Relaxed point defects in Zr2GeS4Se (Pnma)

Each is one defect in a periodic cell, named by the atoms that it adds and removes. Nearby atoms may have rearranged, and its site needn't be the most stable one. Unless it was free, the lattice is the bulk crystal's, which may come from another functional.

S in place of one Zr atom (Ge12S49Se12Zr23, charge -2), loosely relaxed in r2SCAN+rVV10:
96
Lattice="-8.8439 3.6908 0 0 11.0725 0 0 3.6908 -23.6455" pbc="T T T"
S -5.92 11.95 -22.971
S -5.98 15.668 -22.923
S -5.981 8.205 -22.822
Zr -7.668 13.781 -22.571
Zr -7.6 10.071 -22.48
Zr -7.736 17.481 -22.496
S -0.643 11.885 -22.273
S -0.648 4.613 -22.203
S -0.594 8.262 -22.197
S -3.745 6.543 -20.844
S -3.126 10.632 -20.826
S -3.627 14.084 -20.827
Zr -5.127 11.969 -20.5
S -5.058 8.175 -20.379
Zr -5.547 15.717 -20.38
S -6.923 10.187 -20.086
S -7.11 13.75 -20.109
S -7.489 17.248 -20.099
Ge -3.009 6.381 -18.565
Ge -2.816 10.413 -18.59
Ge -3.163 13.968 -18.508
Se -4.446 8.395 -18.125
Se -4.661 12.029 -17.86
Se -4.822 15.794 -17.793
Se -0.282 4.62 -17.56
Se -0.333 8.338 -17.573
Se -0.231 12.021 -17.525
Ge -7.476 10.174 -17.187
Ge -7.411 6.491 -17.065
Ge -7.45 13.822 -17.068
S -2.531 6.481 -15.343
S -2.507 10.187 -15.325
S -2.497 13.859 -15.318
Zr -0.714 4.649 -14.933
Zr -0.743 8.324 -14.937
Zr -0.697 12.024 -14.904
S -7.85 10.184 -14.68
S -7.828 6.501 -14.618
S -7.837 13.839 -14.637
S -4.943 4.618 -13.281
S -4.945 8.324 -13.287
S -4.939 12.013 -13.281
Zr -3.196 6.471 -12.899
Zr -3.183 10.167 -12.897
Zr -3.178 13.853 -12.888
S -1.467 4.639 -12.461
S -1.47 8.313 -12.464
S -1.459 12.012 -12.44
S -7.364 6.46 -11.203
S -7.364 10.155 -11.209
S -7.363 13.841 -11.205
Zr -5.619 4.617 -10.803
Zr -5.622 8.312 -10.811
Zr -5.615 12 -10.807
S -3.889 6.466 -10.4
S -3.886 10.154 -10.393
S -3.885 13.848 -10.389
S -0.974 4.608 -9.034
S -0.972 8.301 -9.045
S -0.974 11.992 -9.032
Zr -8.076 6.448 -8.744
Zr -8.077 10.137 -8.748
Zr -8.077 13.828 -8.746
S -6.308 4.607 -8.342
S -6.306 8.3 -8.347
S -6.307 11.988 -8.344
Ge -1.387 4.613 -6.625
Ge -1.394 8.303 -6.639
Ge -1.389 11.999 -6.626
Se -8.571 6.448 -6.102
Se -8.576 10.141 -6.108
Se -8.581 13.826 -6.106
Se -4.161 2.74 -5.765
Se -4.162 6.419 -5.771
Se -4.155 10.119 -5.773
Ge -5.8 4.592 -5.176
Ge -5.79 8.28 -5.192
Ge -5.793 11.973 -5.188
S -1.874 8.259 -3.562
S -1.862 4.569 -3.523
S -1.875 11.959 -3.533
Zr -3.616 2.726 -3.096
Zr -3.609 6.412 -3.091
Zr -3.615 10.102 -3.104
S -5.37 4.579 -2.81
S -5.372 8.267 -2.826
S -5.373 11.956 -2.821
S -8.292 10.087 -1.452
S -8.302 6.417 -1.415
S -8.33 13.818 -1.438
Zr -1.161 8.259 -1.053
Zr -1.176 0.897 -1.02
Zr -1.172 4.556 -0.999
S -2.966 2.738 -0.663
S -2.954 6.409 -0.673
S -2.948 10.1 -0.676

S in place of one Zr atom (Ge12S49Se12Zr23, charge +1, atomic moments summing to 0.7 μB), loosely relaxed in r2SCAN+rVV10:
96
Lattice="-8.8439 3.6908 0 0 11.0725 0 0 3.6908 -23.6455" pbc="T T T"
S -5.906 11.985 -22.996
S -5.899 15.674 -23.003
S -5.83 8.291 -22.83
Zr -7.668 17.508 -22.675
Zr -7.679 10.16 -22.638
Zr -7.636 13.834 -22.566
S -0.542 4.601 -22.216
S -0.537 8.287 -22.168
S -0.531 12.002 -22.152
S -3.574 6.566 -20.873
S -3.553 10.049 -20.869
S -3.445 13.83 -20.824
S -5.408 8.265 -20.563
Zr -5.158 11.935 -20.567
Zr -5.152 15.707 -20.572
S -6.901 6.605 -20.157
S -6.91 9.995 -20.15
S -6.931 13.839 -20.135
Ge -3.084 10.105 -18.553
Ge -3.064 6.482 -18.547
Ge -3.06 13.825 -18.434
Se -4.721 8.285 -17.98
Se -4.673 11.963 -17.891
Se -4.665 15.697 -17.899
Se -0.241 4.62 -17.58
Se -0.241 8.308 -17.614
Se -0.218 12.023 -17.616
Ge -7.451 6.486 -16.983
Ge -7.465 10.155 -17.004
Ge -7.465 13.846 -17.039
S -2.535 6.477 -15.345
S -2.533 10.161 -15.349
S -2.529 13.855 -15.344
Zr -0.778 4.637 -14.906
Zr -0.778 8.324 -14.919
Zr -0.776 12.009 -14.924
S -7.858 13.854 -14.658
S -7.863 6.471 -14.623
S -7.861 10.167 -14.633
S -4.959 4.622 -13.281
S -4.96 8.314 -13.281
S -4.958 12.002 -13.282
Zr -3.231 6.469 -12.867
Zr -3.227 10.157 -12.87
Zr -3.231 13.849 -12.867
S -1.475 4.624 -12.473
S -1.468 8.314 -12.481
S -1.468 12.004 -12.487
S -7.361 6.462 -11.192
S -7.362 10.151 -11.193
S -7.362 13.844 -11.196
Zr -5.627 4.617 -10.781
Zr -5.626 8.31 -10.78
Zr -5.628 11.998 -10.784
S -3.874 6.464 -10.393
S -3.872 10.155 -10.395
S -3.874 13.843 -10.394
S -0.967 8.305 -9.05
S -0.969 11.996 -9.054
S -0.968 4.616 -9.049
Zr -8.076 6.452 -8.726
Zr -8.071 10.144 -8.727
Zr -8.073 13.835 -8.729
S -6.294 4.613 -8.321
S -6.295 8.301 -8.322
S -6.294 11.995 -8.324
Ge -1.401 4.626 -6.672
Ge -1.399 8.311 -6.672
Ge -1.407 12.005 -6.676
Se -8.606 6.458 -6.09
Se -8.597 10.15 -6.09
Se -8.604 13.843 -6.093
Se -4.187 2.768 -5.726
Se -4.181 6.447 -5.72
Se -4.185 10.141 -5.733
Ge -5.83 8.306 -5.156
Ge -5.832 11.998 -5.164
Ge -5.836 4.617 -5.14
S -1.875 4.6 -3.493
S -1.875 8.294 -3.487
S -1.885 11.981 -3.509
Zr -3.658 2.747 -3.095
Zr -3.66 6.444 -3.094
Zr -3.664 10.135 -3.099
S -5.397 8.294 -2.771
S -5.402 11.987 -2.778
S -5.391 4.605 -2.745
S -8.293 13.839 -1.457
S -8.288 6.438 -1.445
S -8.305 10.142 -1.419
Zr -1.226 0.918 -1.051
Zr -1.208 4.614 -1.044
Zr -1.218 8.281 -1.035
S -2.939 2.76 -0.635
S -2.934 6.448 -0.616
S -2.944 10.137 -0.632

S in place of one Zr atom (Ge12S49Se12Zr23, charge -1, atomic moments summing to 0.7 μB), loosely relaxed in r2SCAN+rVV10:
96
Lattice="-8.8439 3.6908 0 0 11.0725 0 0 3.6908 -23.6455" pbc="T T T"
S -5.913 11.988 -22.988
S -5.934 15.673 -22.952
S -5.923 8.251 -22.897
Zr -7.678 13.81 -22.578
Zr -7.656 17.541 -22.554
Zr -7.581 10.103 -22.505
S -0.59 4.621 -22.183
S -0.564 8.283 -22.183
S -0.59 11.956 -22.203
S -3.277 10.411 -20.904
S -3.666 6.587 -20.803
S -3.547 14.008 -20.84
Zr -5.145 11.947 -20.531
Zr -5.43 15.674 -20.458
S -5.067 8.143 -20.365
S -7.224 6.34 -20.088
S -6.911 10.176 -20.093
S -7.051 13.794 -20.109
Ge -2.876 10.323 -18.627
Ge -3.09 13.941 -18.502
Ge -2.998 6.367 -18.449
Se -4.558 8.348 -18.098
Se -4.62 12.021 -17.896
Se -4.772 15.742 -17.834
Se -0.273 4.626 -17.577
Se -0.313 8.312 -17.587
Se -0.257 12.018 -17.575
Ge -7.435 6.476 -17.092
Ge -7.464 10.165 -17.12
Ge -7.475 13.824 -17.06
S -2.547 6.474 -15.371
S -2.544 10.165 -15.351
S -2.527 13.857 -15.343
Zr -0.736 4.632 -14.937
Zr -0.763 8.318 -14.943
Zr -0.751 12.018 -14.935
S -7.857 6.475 -14.65
S -7.868 10.172 -14.661
S -7.869 13.843 -14.651
S -4.963 4.615 -13.289
S -4.967 8.314 -13.291
S -4.958 12.003 -13.282
Zr -3.221 6.465 -12.903
Zr -3.211 10.154 -12.896
Zr -3.206 13.85 -12.895
S -1.482 4.633 -12.479
S -1.485 8.305 -12.48
S -1.475 12.001 -12.475
S -7.372 6.456 -11.205
S -7.37 10.15 -11.208
S -7.37 13.839 -11.205
Zr -5.63 4.614 -10.802
Zr -5.634 8.306 -10.804
Zr -5.628 11.995 -10.8
S -3.888 6.462 -10.413
S -3.887 10.148 -10.405
S -3.884 13.843 -10.403
S -0.977 4.608 -9.046
S -0.976 8.298 -9.049
S -0.978 11.989 -9.046
Zr -8.081 6.445 -8.74
Zr -8.078 10.136 -8.743
Zr -8.079 13.827 -8.739
S -6.305 4.606 -8.337
S -6.305 8.295 -8.338
S -6.306 11.988 -8.334
Ge -1.403 8.302 -6.653
Ge -1.399 4.615 -6.65
Ge -1.402 11.999 -6.65
Se -8.589 6.45 -6.101
Se -8.589 10.14 -6.104
Se -8.595 13.83 -6.102
Se -4.171 2.749 -5.742
Se -4.172 6.434 -5.744
Se -4.169 10.131 -5.748
Ge -5.81 4.602 -5.151
Ge -5.806 8.294 -5.162
Ge -5.809 11.983 -5.161
S -1.865 4.582 -3.502
S -1.869 8.277 -3.505
S -1.868 11.97 -3.507
Zr -3.63 2.735 -3.088
Zr -3.626 6.426 -3.084
Zr -3.629 10.118 -3.09
S -5.38 4.588 -2.778
S -5.38 8.282 -2.792
S -5.384 11.971 -2.789
S -8.296 6.428 -1.414
S -8.305 10.123 -1.427
S -8.312 13.822 -1.437
Zr -1.174 0.905 -1.013
Zr -1.18 4.568 -1.003
Zr -1.191 8.289 -0.998
S -2.951 2.74 -0.639
S -2.946 6.427 -0.648
S -2.954 10.129 -0.644

S in place of one Ge atom (Ge11S49Se12Zr24, charge +2), loosely relaxed in r2SCAN+rVV10:
96
Lattice="-8.8439 3.6908 0 0 11.0725 0 0 3.6908 -23.6455" pbc="T T T"
S -5.928 11.959 -23.088
S -5.874 15.669 -23.028
S -5.883 8.314 -22.859
Zr -7.696 13.86 -22.685
Zr -7.615 17.533 -22.656
Zr -7.707 10.115 -22.603
S -0.545 4.576 -22.201
S -0.546 8.313 -22.198
S -0.536 11.987 -22.23
S -3.504 10.064 -21.116
S -3.469 13.803 -21.066
Zr -5.293 12.073 -20.724
S -3.477 6.542 -20.588
Zr -5.143 15.705 -20.613
Zr -5.308 8.315 -20.326
S -6.993 6.371 -20.177
S -6.929 13.84 -20.175
S -6.974 10.21 -20.083
S -3.317 9.919 -19.064
Ge -2.711 13.67 -18.804
Ge -3.266 6.341 -18.146
Se -4.32 11.733 -18.104
Se -4.505 15.265 -17.957
Se -0.213 4.737 -17.601
Se -8.696 15.717 -17.589
Se -5.393 7.687 -17.502
Se -0.194 8.444 -17.523
Ge -7.533 6.661 -16.972
Ge -7.384 10.283 -16.986
Ge -7.22 13.772 -16.778
S -2.481 6.487 -15.286
S -2.459 10.237 -15.344
S -2.438 13.883 -15.325
Zr -0.724 8.358 -14.88
Zr -0.751 4.711 -14.815
Zr -0.757 12.013 -14.833
S -7.72 6.544 -14.72
S -7.824 10.219 -14.597
S -7.832 13.875 -14.477
S -4.915 4.657 -13.255
S -4.907 8.336 -13.263
S -4.926 12.031 -13.268
Zr -3.231 13.878 -12.857
Zr -3.202 6.512 -12.784
Zr -3.211 10.176 -12.827
S -1.422 4.641 -12.436
S -1.452 8.357 -12.435
S -1.415 12.043 -12.45
S -7.341 6.48 -11.194
S -7.343 10.178 -11.186
S -7.342 13.863 -11.173
Zr -5.624 4.633 -10.743
Zr -5.641 8.336 -10.74
Zr -5.619 12.025 -10.749
S -3.86 6.488 -10.352
S -3.854 10.181 -10.377
S -3.846 13.865 -10.387
S -0.969 4.631 -9.058
S -0.968 8.321 -9.056
S -0.97 12.009 -9.057
Zr -8.09 6.465 -8.717
Zr -8.085 10.163 -8.712
Zr -8.082 13.849 -8.707
S -6.299 4.63 -8.304
S -6.299 8.319 -8.308
S -6.295 12.01 -8.308
Ge -1.428 4.635 -6.682
Ge -1.429 8.321 -6.68
Ge -1.429 12.02 -6.681
Se -8.624 6.473 -6.098
Se -8.624 10.159 -6.093
Se -8.633 13.852 -6.087
Se -4.218 2.778 -5.72
Se -4.224 6.447 -5.724
Se -4.209 10.152 -5.747
Ge -5.858 8.315 -5.154
Ge -5.858 12.007 -5.154
Ge -5.876 4.619 -5.129
S -1.906 4.603 -3.5
S -1.902 8.284 -3.53
S -1.901 12.002 -3.515
Zr -3.697 2.759 -3.101
Zr -3.695 6.446 -3.107
Zr -3.679 10.141 -3.133
S -5.416 8.308 -2.781
S -5.417 11.982 -2.776
S -5.423 4.612 -2.747
S -8.318 10.122 -1.472
S -8.305 13.839 -1.462
S -8.316 6.445 -1.417
Zr -1.244 0.91 -1.074
Zr -1.259 4.596 -1.056
Zr -1.225 8.314 -1.095
S -2.955 10.132 -0.662
S -2.966 2.75 -0.621
S -2.957 6.465 -0.629

S in place of one Ge atom (Ge11S49Se12Zr24, charge +1, atomic moments summing to 0.7 μB), loosely relaxed in r2SCAN+rVV10:
96
Lattice="-8.8439 3.6908 0 0 11.0725 0 0 3.6908 -23.6455" pbc="T T T"
S -5.908 12.001 -23.045
S -5.882 15.731 -22.983
S -5.877 8.344 -22.847
Zr -7.669 10.141 -22.562
Zr -7.672 13.892 -22.644
Zr -7.605 17.59 -22.597
S -0.544 4.632 -22.163
S -0.532 8.341 -22.169
S -0.521 12.016 -22.198
S -3.479 10.165 -21.14
S -3.435 13.88 -20.952
Zr -5.254 12.134 -20.673
S -3.433 6.572 -20.583
Zr -5.127 15.762 -20.549
Zr -5.192 8.378 -20.275
S -6.93 13.874 -20.159
S -6.945 6.463 -20.128
S -6.929 10.266 -20.085
S -3.173 10.066 -19.101
Ge -2.828 13.773 -18.618
Ge -3.265 6.442 -18.072
Se -4.356 11.742 -18.078
Se -4.651 15.426 -17.891
Se -0.246 4.657 -17.617
Se -0.32 8.317 -17.576
Se -0.189 11.914 -17.622
Se -5.234 7.943 -17.523
Ge -7.48 6.509 -17.113
Ge -7.456 10.206 -17.032
Ge -7.434 13.755 -16.968
S -2.532 10.146 -15.36
S -2.495 13.834 -15.357
S -2.508 6.433 -15.311
Zr -0.722 4.613 -14.898
Zr -0.767 8.312 -14.917
Zr -0.775 11.966 -14.929
S -7.78 6.44 -14.761
S -7.847 10.163 -14.641
S -7.853 13.827 -14.61
S -4.927 4.613 -13.269
S -4.936 8.292 -13.282
S -4.939 11.986 -13.285
Zr -3.209 10.134 -12.869
Zr -3.208 13.83 -12.883
Zr -3.2 6.465 -12.83
S -1.436 4.597 -12.479
S -1.452 8.307 -12.462
S -1.442 11.984 -12.493
S -7.34 6.452 -11.201
S -7.349 10.148 -11.201
S -7.348 13.836 -11.198
Zr -5.61 4.6 -10.777
Zr -5.618 8.31 -10.782
Zr -5.61 11.992 -10.784
S -3.865 6.456 -10.372
S -3.858 10.152 -10.391
S -3.851 13.827 -10.401
S -0.963 4.61 -9.069
S -0.966 8.303 -9.07
S -0.968 11.991 -9.07
Zr -8.072 6.444 -8.736
Zr -8.071 10.142 -8.735
Zr -8.071 13.83 -8.736
S -6.296 4.605 -8.315
S -6.297 8.299 -8.322
S -6.295 11.991 -8.32
Ge -1.421 4.622 -6.701
Ge -1.424 8.31 -6.702
Ge -1.421 12.003 -6.7
Se -8.627 6.458 -6.098
Se -8.627 10.15 -6.098
Se -8.629 13.837 -6.099
Se -4.21 2.781 -5.694
Se -4.214 6.456 -5.699
Se -4.197 10.157 -5.712
Ge -5.863 4.626 -5.105
Ge -5.848 8.322 -5.133
Ge -5.848 12.009 -5.129
S -1.883 4.618 -3.466
S -1.88 8.301 -3.493
S -1.874 12.015 -3.476
Zr -3.671 2.771 -3.073
Zr -3.672 6.458 -3.089
Zr -3.657 10.156 -3.101
S -5.392 8.319 -2.752
S -5.399 4.625 -2.722
S -5.395 11.995 -2.746
S -8.29 6.478 -1.388
S -8.298 10.162 -1.436
S -8.288 13.865 -1.42
Zr -1.205 8.344 -1.057
Zr -1.205 0.939 -1.032
Zr -1.222 4.622 -1.017
S -2.937 2.778 -0.589
S -2.939 6.484 -0.615
S -2.929 10.165 -0.627

Se in place of one Zr atom (Ge12S48Se13Zr23, charge +2), loosely relaxed in r2SCAN+rVV10:
96
Lattice="-8.8439 3.6908 0 0 11.0725 0 0 3.6908 -23.6455" pbc="T T T"
S -5.885 11.99 -23.003
S -5.881 15.682 -23.008
S -5.838 8.303 -22.93
Zr -7.656 10.159 -22.625
Zr -7.638 13.84 -22.599
Zr -7.646 17.526 -22.648
S -0.531 4.611 -22.208
S -0.528 8.303 -22.186
S -0.527 11.995 -22.169
S -3.466 6.535 -20.828
S -3.472 10.081 -20.83
S -3.426 13.837 -20.802
Zr -5.179 11.966 -20.574
Zr -5.168 15.715 -20.579
Se -5.253 8.29 -20.546
S -6.931 6.501 -20.148
S -6.936 10.105 -20.142
S -6.916 13.845 -20.147
Ge -3.008 6.444 -18.465
Ge -3.025 10.158 -18.477
Ge -3.06 13.835 -18.424
Se -4.62 8.294 -17.901
Se -4.658 11.973 -17.864
Se -4.652 15.699 -17.87
Se -0.239 4.614 -17.6
Se -0.236 8.303 -17.616
Se -0.23 12.005 -17.621
Ge -7.466 6.472 -17.02
Ge -7.466 10.149 -17.026
Ge -7.47 13.845 -17.038
S -2.521 6.469 -15.339
S -2.521 10.153 -15.34
S -2.516 13.847 -15.333
Zr -0.767 4.627 -14.894
Zr -0.766 8.315 -14.901
Zr -0.767 12.004 -14.903
S -7.842 6.464 -14.651
S -7.843 10.158 -14.65
S -7.841 13.847 -14.662
S -4.964 4.615 -13.278
S -4.965 8.305 -13.28
S -4.963 11.996 -13.278
Zr -3.234 6.461 -12.867
Zr -3.233 10.149 -12.867
Zr -3.233 13.842 -12.865
S -1.474 4.617 -12.468
S -1.472 8.306 -12.473
S -1.471 11.996 -12.475
S -7.378 6.455 -11.188
S -7.379 10.147 -11.189
S -7.378 13.838 -11.189
Zr -5.63 4.611 -10.783
Zr -5.632 8.304 -10.784
Zr -5.63 11.993 -10.785
S -3.887 6.458 -10.388
S -3.886 10.148 -10.388
S -3.886 13.837 -10.385
S -0.996 4.61 -9.017
S -0.995 8.301 -9.021
S -0.997 11.991 -9.022
Zr -8.087 6.448 -8.739
Zr -8.084 10.139 -8.74
Zr -8.085 13.831 -8.74
S -6.318 4.608 -8.321
S -6.319 8.297 -8.323
S -6.319 11.989 -8.324
Ge -1.379 4.617 -6.636
Ge -1.38 8.306 -6.641
Ge -1.386 11.999 -6.642
Se -8.596 6.454 -6.066
Se -8.593 10.148 -6.066
Se -8.598 13.84 -6.067
Se -4.178 2.769 -5.754
Se -4.176 10.145 -5.758
Se -4.174 6.452 -5.749
Ge -5.809 4.617 -5.173
Ge -5.804 8.306 -5.184
Ge -5.806 11.997 -5.189
S -1.894 4.605 -3.496
S -1.895 8.296 -3.492
S -1.899 11.984 -3.506
Zr -3.661 2.752 -3.083
Zr -3.664 6.446 -3.08
Zr -3.666 10.137 -3.084
S -5.415 4.605 -2.785
S -5.419 8.297 -2.801
S -5.42 11.989 -2.806
S -8.291 6.446 -1.452
S -8.299 13.838 -1.455
S -8.301 10.148 -1.441
Zr -1.207 0.922 -1.046
Zr -1.193 4.612 -1.041
Zr -1.208 8.291 -1.031
S -2.942 2.765 -0.64
S -2.942 6.45 -0.631
S -2.947 10.144 -0.637

Se in place of one Zr atom (Ge12S48Se13Zr23, charge +1, atomic moments summing to 0.7 μB), loosely relaxed in r2SCAN+rVV10:
96
Lattice="-8.8439 3.6908 0 0 11.0725 0 0 3.6908 -23.6455" pbc="T T T"
S -5.886 11.992 -22.996
S -5.884 15.681 -23.004
S -5.833 8.302 -22.935
Zr -7.637 10.149 -22.616
Zr -7.631 13.838 -22.59
Zr -7.63 17.535 -22.642
S -0.536 4.61 -22.22
S -0.523 8.289 -22.2
S -0.52 12.005 -22.181
S -3.489 6.534 -20.851
S -3.497 10.076 -20.855
S -3.453 13.834 -20.827
Zr -5.184 11.964 -20.553
Zr -5.176 15.718 -20.561
Se -5.255 8.294 -20.537
S -6.94 6.503 -20.135
S -6.943 10.098 -20.125
S -6.932 13.843 -20.135
Ge -2.988 6.435 -18.481
Ge -3.001 10.163 -18.493
Ge -3.053 13.828 -18.443
Se -4.615 8.3 -17.932
Se -4.663 11.973 -17.875
Se -4.652 15.699 -17.885
Se -0.232 4.607 -17.58
Se -0.239 8.307 -17.599
Se -0.216 12.009 -17.595
Ge -7.439 6.468 -16.98
Ge -7.458 10.147 -16.998
Ge -7.453 13.836 -17.01
S -2.532 10.155 -15.353
S -2.532 6.468 -15.35
S -2.527 13.845 -15.345
Zr -0.769 4.625 -14.91
Zr -0.769 8.317 -14.917
Zr -0.767 12.005 -14.918
S -7.864 6.462 -14.611
S -7.865 10.157 -14.618
S -7.86 13.845 -14.631
S -4.966 4.613 -13.273
S -4.967 8.307 -13.276
S -4.966 11.997 -13.276
Zr -3.231 6.461 -12.874
Zr -3.228 10.152 -12.877
Zr -3.226 13.84 -12.875
S -1.48 4.617 -12.473
S -1.478 8.307 -12.479
S -1.474 11.995 -12.479
S -7.376 6.455 -11.188
S -7.373 10.148 -11.186
S -7.375 13.841 -11.188
Zr -5.637 4.613 -10.778
Zr -5.639 8.301 -10.778
Zr -5.634 11.996 -10.782
S -3.884 6.459 -10.395
S -3.886 10.147 -10.398
S -3.883 13.841 -10.395
S -0.984 4.611 -9.04
S -0.983 8.3 -9.041
S -0.981 11.994 -9.043
Zr -8.083 6.451 -8.73
Zr -8.083 10.139 -8.728
Zr -8.084 13.829 -8.729
S -6.31 4.609 -8.315
S -6.308 8.3 -8.316
S -6.308 11.989 -8.319
Ge -1.393 4.622 -6.658
Ge -1.393 8.307 -6.659
Ge -1.397 12.003 -6.662
Se -8.6 6.457 -6.078
Se -8.596 10.148 -6.073
Se -8.602 13.841 -6.075
Se -4.179 2.767 -5.745
Se -4.175 6.454 -5.742
Se -4.179 10.143 -5.75
Ge -5.818 4.618 -5.161
Ge -5.818 8.306 -5.164
Ge -5.818 11.998 -5.169
S -1.886 4.608 -3.509
S -1.881 8.295 -3.503
S -1.892 11.982 -3.518
Zr -3.658 2.753 -3.093
Zr -3.66 6.45 -3.092
Zr -3.662 10.132 -3.096
S -5.399 4.609 -2.774
S -5.406 8.296 -2.78
S -5.402 11.987 -2.786
S -8.289 6.448 -1.436
S -8.304 10.149 -1.432
S -8.292 13.838 -1.444
Zr -1.215 0.919 -1.056
Zr -1.205 4.613 -1.053
Zr -1.216 8.295 -1.041
S -2.939 2.762 -0.641
S -2.938 6.453 -0.632
S -2.947 10.145 -0.639

Se in place of one Ge atom (Ge11S48Se13Zr24, charge +2), loosely relaxed in r2SCAN+rVV10:
96
Lattice="-8.8439 3.6908 0 0 11.0725 0 0 3.6908 -23.6455" pbc="T T T"
S -5.905 8.336 -23.062
S -5.86 15.712 -23.015
S -5.873 11.995 -22.861
Zr -7.605 13.85 -22.656
Zr -7.683 17.523 -22.659
Zr -7.693 10.185 -22.61
S -0.537 4.613 -22.2
S -0.53 8.341 -22.203
S -0.522 12.01 -22.214
S -3.495 10.243 -21.088
S -3.431 6.493 -20.973
Zr -5.252 8.251 -20.7
S -3.481 13.77 -20.6
Zr -5.138 15.695 -20.598
Zr -5.323 12.02 -20.338
S -6.916 6.479 -20.158
S -6.996 13.952 -20.177
S -6.959 10.093 -20.09
Se -3.236 10.371 -18.883
Ge -2.784 6.557 -18.655
Ge -3.276 13.883 -18.152
Se -4.422 8.473 -18.003
Se -4.559 4.927 -17.896
Se -0.306 4.455 -17.571
Se -0.206 8.227 -17.629
Se -8.749 15.626 -17.593
Se -5.431 12.598 -17.526
Ge -7.453 9.984 -17.07
Ge -7.53 13.65 -16.955
Ge -7.282 6.53 -16.897
S -2.498 6.434 -15.342
S -2.448 10.138 -15.345
S -2.463 13.748 -15.305
Zr -0.748 4.573 -14.9
Zr -0.777 8.214 -14.861
Zr -0.726 11.979 -14.82
S -7.842 10.084 -14.666
S -7.726 13.751 -14.701
S -7.821 6.441 -14.56
S -4.907 4.565 -13.269
S -4.931 8.265 -13.277
S -4.916 11.969 -13.268
Zr -3.238 10.111 -12.878
Zr -3.215 6.412 -12.826
Zr -3.198 13.812 -12.8
S -1.447 4.582 -12.454
S -1.431 8.275 -12.472
S -1.408 11.934 -12.448
S -7.346 6.428 -11.189
S -7.345 10.117 -11.197
S -7.342 13.81 -11.2
Zr -5.629 8.277 -10.757
Zr -5.621 11.957 -10.761
Zr -5.643 4.586 -10.744
S -3.857 6.427 -10.385
S -3.852 10.114 -10.403
S -3.858 13.807 -10.368
S -0.964 4.588 -9.062
S -0.965 8.28 -9.065
S -0.965 11.972 -9.061
Zr -8.082 6.429 -8.714
Zr -8.078 10.118 -8.721
Zr -8.083 13.807 -8.722
S -6.292 4.582 -8.311
S -6.292 8.278 -8.315
S -6.295 11.967 -8.319
Ge -1.419 4.607 -6.686
Ge -1.418 8.293 -6.685
Ge -1.424 11.983 -6.686
Se -8.622 6.439 -6.096
Se -8.616 10.132 -6.099
Se -8.617 13.822 -6.103
Se -4.198 2.766 -5.738
Se -4.208 6.467 -5.723
Se -4.208 10.147 -5.715
Ge -5.847 4.62 -5.153
Ge -5.85 12.007 -5.15
Ge -5.858 8.318 -5.125
S -1.89 4.621 -3.514
S -1.896 8.311 -3.508
S -1.89 11.994 -3.508
Zr -3.673 2.764 -3.117
Zr -3.682 6.458 -3.109
Zr -3.681 10.149 -3.093
S -5.407 4.615 -2.777
S -5.408 12.006 -2.771
S -5.407 8.308 -2.744
S -8.303 10.163 -1.459
S -8.305 13.863 -1.453
S -8.3 6.474 -1.418
Zr -1.246 0.938 -1.063
Zr -1.226 4.631 -1.077
Zr -1.225 8.313 -1.068
S -2.949 2.787 -0.646
S -2.95 6.471 -0.623
S -2.948 10.157 -0.617

Se in place of one Ge atom (Ge11S48Se13Zr24, charge +1, atomic moments summing to 0.7 μB), loosely relaxed in r2SCAN+rVV10:
96
Lattice="-8.8439 3.6908 0 0 11.0725 0 0 3.6908 -23.6455" pbc="T T T"
S -5.906 8.298 -23.049
S -5.862 15.678 -22.986
S -5.859 11.967 -22.868
Zr -7.663 10.165 -22.589
Zr -7.583 13.807 -22.612
Zr -7.677 17.491 -22.639
S -0.526 4.595 -22.18
S -0.524 8.308 -22.183
S -0.512 11.968 -22.192
S -3.502 10.162 -21.187
S -3.429 6.448 -20.924
Zr -5.257 8.208 -20.674
S -3.449 13.736 -20.583
Zr -5.123 15.646 -20.557
Zr -5.232 11.965 -20.316
S -6.925 6.437 -20.145
S -6.944 10.068 -20.09
S -6.958 13.887 -20.136
Se -3.074 10.227 -19.009
Ge -2.841 6.495 -18.581
Ge -3.248 13.822 -18.094
Se -4.398 8.497 -18.002
Se -4.634 4.855 -17.877
Se -0.332 4.578 -17.565
Se -0.175 8.281 -17.592
Se -0.15 12.012 -17.571
Se -5.232 12.383 -17.576
Ge -7.427 6.52 -16.979
Ge -7.454 10.048 -17.008
Ge -7.417 13.762 -17.047
S -2.519 6.486 -15.34
S -2.502 10.163 -15.345
S -2.518 13.833 -15.3
Zr -0.778 4.628 -14.909
Zr -0.746 8.305 -14.903
Zr -0.752 12.007 -14.897
S -7.786 13.837 -14.716
S -7.861 6.477 -14.61
S -7.86 10.131 -14.629
S -4.933 4.602 -13.272
S -4.942 8.3 -13.279
S -4.932 11.995 -13.268
Zr -3.218 6.453 -12.854
Zr -3.212 10.146 -12.876
Zr -3.202 13.837 -12.822
S -1.462 4.62 -12.461
S -1.45 8.304 -12.482
S -1.445 11.98 -12.468
S -7.354 6.454 -11.195
S -7.351 10.139 -11.197
S -7.35 13.829 -11.202
Zr -5.634 4.609 -10.775
Zr -5.619 8.3 -10.778
Zr -5.618 11.981 -10.775
S -3.868 6.452 -10.392
S -3.863 10.14 -10.395
S -3.873 13.836 -10.372
S -0.963 4.604 -9.063
S -0.965 8.292 -9.063
S -0.967 11.985 -9.062
Zr -8.076 6.441 -8.728
Zr -8.071 10.133 -8.729
Zr -8.077 13.822 -8.733
S -6.298 4.599 -8.322
S -6.296 8.291 -8.323
S -6.296 11.984 -8.321
Ge -1.421 4.613 -6.691
Ge -1.42 8.303 -6.688
Ge -1.425 11.989 -6.689
Se -8.626 6.445 -6.103
Se -8.621 10.139 -6.105
Se -8.62 13.83 -6.106
Se -4.197 2.754 -5.735
Se -4.21 6.46 -5.726
Se -4.208 10.142 -5.713
Ge -5.847 4.609 -5.159
Ge -5.859 8.314 -5.129
Ge -5.852 11.999 -5.146
S -1.881 4.602 -3.506
S -1.89 8.301 -3.497
S -1.886 11.98 -3.49
Zr -3.666 2.751 -3.106
Zr -3.671 6.443 -3.109
Zr -3.678 10.14 -3.084
S -5.403 4.606 -2.779
S -5.407 11.996 -2.762
S -5.401 8.291 -2.746
S -8.291 6.447 -1.41
S -8.29 10.139 -1.434
S -8.302 13.841 -1.441
Zr -1.2 4.606 -1.063
Zr -1.208 8.287 -1.053
Zr -1.233 0.921 -1.033
S -2.944 2.772 -0.633
S -2.939 6.447 -0.629
S -2.941 10.134 -0.613
